Relaxed structures: Pm-3m ThTe(110) on Fm-3m Cu(111)

4 cells of ThTe(110) on 15 of Cu(111), with [1-11] along [2-31]; the film is strained by +0.3% and −1.7% in the plane and +0.8% along its normal. The learned potential PET-MAD placed the film on the substrate, for up to three pairs of terminations. DFT then relaxed up to 6 Å on each side of the interface, with the rest of the substrate held and the rest of the film rigid, and the same atoms of each slab alone.

The interface (90 Cu, 20 Te and 20 Th atoms), relaxed in r2SCAN+rVV10:
130
Lattice="-1.262 6.5574 0 -12.6197 0 0 0 0 38.4" pbc="T T F"
Cu -11.357 0.724 7.337
Cu -8.833 0.724 7.337
Cu -6.309 0.724 7.337
Cu -3.785 0.724 7.337
Cu -1.261 0.724 7.337
Cu -12.619 2.909 7.337
Cu -10.095 2.909 7.337
Cu -7.571 2.909 7.337
Cu -5.047 2.909 7.337
Cu -2.523 2.909 7.337
Cu -11.357 5.095 7.337
Cu -8.833 5.095 7.337
Cu -6.309 5.095 7.337
Cu -3.785 5.095 7.337
Cu -1.261 5.095 7.337
Cu -12.62 1.452 9.365
Cu -10.096 1.452 9.365
Cu -7.572 1.452 9.365
Cu -5.048 1.452 9.365
Cu -2.524 1.452 9.365
Cu -11.358 3.638 9.365
Cu -8.834 3.638 9.365
Cu -6.31 3.638 9.365
Cu -3.786 3.638 9.365
Cu -1.262 3.638 9.365
Cu -12.62 5.824 9.365
Cu -10.096 5.824 9.365
Cu -7.572 5.824 9.365
Cu -5.048 5.824 9.365
Cu -2.524 5.824 9.365
Cu -12.615 0.002 11.397
Cu -10.091 0.002 11.397
Cu -7.567 0.002 11.397
Cu -5.043 0.002 11.397
Cu -2.519 0.002 11.397
Cu -11.353 2.188 11.397
Cu -8.829 2.188 11.397
Cu -6.305 2.188 11.397
Cu -3.781 2.188 11.397
Cu -1.257 2.188 11.397
Cu -12.615 4.374 11.397
Cu -10.091 4.374 11.397
Cu -7.567 4.374 11.397
Cu -5.043 4.374 11.397
Cu -2.519 4.374 11.397
Cu -11.357 0.744 13.448
Cu -8.841 0.732 13.441
Cu -3.773 0.73 13.447
Cu -7.563 2.922 13.446
Cu -2.527 2.924 13.444
Cu -6.316 5.107 13.44
Cu -6.294 0.728 13.454
Cu -1.25 0.734 13.462
Cu -12.62 2.911 13.452
Cu -10.08 2.916 13.45
Cu -5.037 2.926 13.461
Cu -11.348 5.107 13.455
Cu -8.828 5.118 13.454
Cu -3.775 5.095 13.459
Cu -1.246 5.101 13.45
Cu -7.571 1.434 15.444
Cu -10.112 1.459 15.518
Cu -5.016 1.457 15.493
Cu -2.519 1.484 15.481
Cu -11.339 3.626 15.464
Cu -1.284 3.626 15.486
Cu -8.819 3.667 15.488
Cu -6.31 3.666 15.488
Cu -10.096 5.847 15.515
Cu -5.062 5.8 15.459
Cu -2.486 5.812 15.492
Cu -12.61 5.864 15.486
Cu -12.613 1.459 15.553
Cu -3.777 3.638 15.572
Cu -7.573 5.829 15.551
Cu -6.319 2.185 17.433
Cu -12.613 4.373 17.387
Cu -3.787 6.552 17.38
Cu -8.803 2.174 17.455
Cu -10.113 4.381 17.547
Cu -10.112 0.013 17.597
Cu -7.551 0.019 17.618
Cu -1.273 2.193 17.581
Cu -7.589 4.348 17.626
Cu -5.044 4.364 17.596
Cu -6.278 6.544 17.575
Cu -3.797 2.141 17.673
Cu -11.337 2.234 17.664
Cu -2.505 4.395 17.68
Cu -1.274 6.546 17.667
Th -5.883 1.422 20.07
Th -9.302 3.027 20.075
Th -12.767 4.665 20.066
Th -3.668 6.335 20.062
Te -12.163 1.386 20.18
Te -3.012 3.055 20.183
Te -6.484 4.696 20.192
Te -9.954 6.308 20.191
Th -10.426 0.58 22.838
Te -4.121 0.592 22.847
Th -1.278 2.223 22.832
Th -4.75 3.869 22.838
Th -8.219 5.504 22.844
Te -1.909 5.502 22.836
Te -7.589 2.226 22.865
Te -11.056 3.857 22.852
Te -12.163 1.404 25.568
Th -5.853 1.404 25.568
Th -9.323 3.044 25.568
Te -3.014 3.044 25.568
Th -12.794 4.683 25.568
Te -6.484 4.683 25.568
Te -9.954 6.322 25.568
Th -3.644 6.322 25.568
Th -10.432 0.587 28.322
Te -4.123 0.585 28.262
Te -7.593 2.224 28.262
Th -1.283 2.227 28.322
Te -11.064 3.863 28.262
Th -4.753 3.866 28.322
Th -8.223 5.505 28.322
Te -1.915 5.503 28.262
Th -5.862 1.41 30.815
Th -9.332 3.049 30.815
Th -12.803 4.688 30.815
Th -3.653 6.328 30.815
Te -12.17 1.41 31.166
Te -3.02 3.05 31.166
Te -6.491 4.689 31.166
Te -9.961 6.328 31.166

The strained slab of Pm-3m ThTe(110) alone (20 Te and 20 Th atoms), relaxed in r2SCAN+rVV10:
40
Lattice="-1.262 6.5574 0 -12.6197 0 0 0 0 25.6" pbc="T T F"
Te -12.153 1.419 7.231
Te -3.003 3.058 7.231
Te -6.474 4.698 7.231
Te -9.944 6.337 7.231
Th -5.842 1.419 7.515
Th -9.313 3.058 7.516
Th -12.783 4.697 7.516
Th -3.634 6.337 7.516
Th -10.416 0.599 10.029
Th -1.267 2.239 10.029
Th -4.738 3.878 10.029
Th -8.208 5.518 10.029
Te -4.106 0.6 10.078
Te -7.577 2.239 10.078
Te -11.047 3.878 10.078
Te -1.898 5.517 10.078
Te -12.15 1.418 12.802
Th -5.84 1.418 12.802
Th -9.311 3.058 12.802
Te -3.001 3.058 12.802
Th -12.781 4.697 12.802
Te -6.471 4.697 12.802
Te -9.942 6.336 12.802
Th -3.632 6.336 12.802
Te -4.111 0.599 15.497
Te -7.581 2.238 15.497
Te -11.051 3.877 15.497
Te -1.902 5.517 15.497
Th -10.419 0.601 15.556
Th -1.27 2.24 15.556
Th -4.741 3.88 15.556
Th -8.211 5.519 15.556
Th -5.849 1.423 18.049
Th -9.32 3.063 18.049
Th -12.79 4.702 18.049
Th -3.641 6.342 18.049
Te -12.157 1.424 18.4
Te -3.008 3.063 18.4
Te -6.478 4.703 18.4
Te -9.949 6.342 18.4
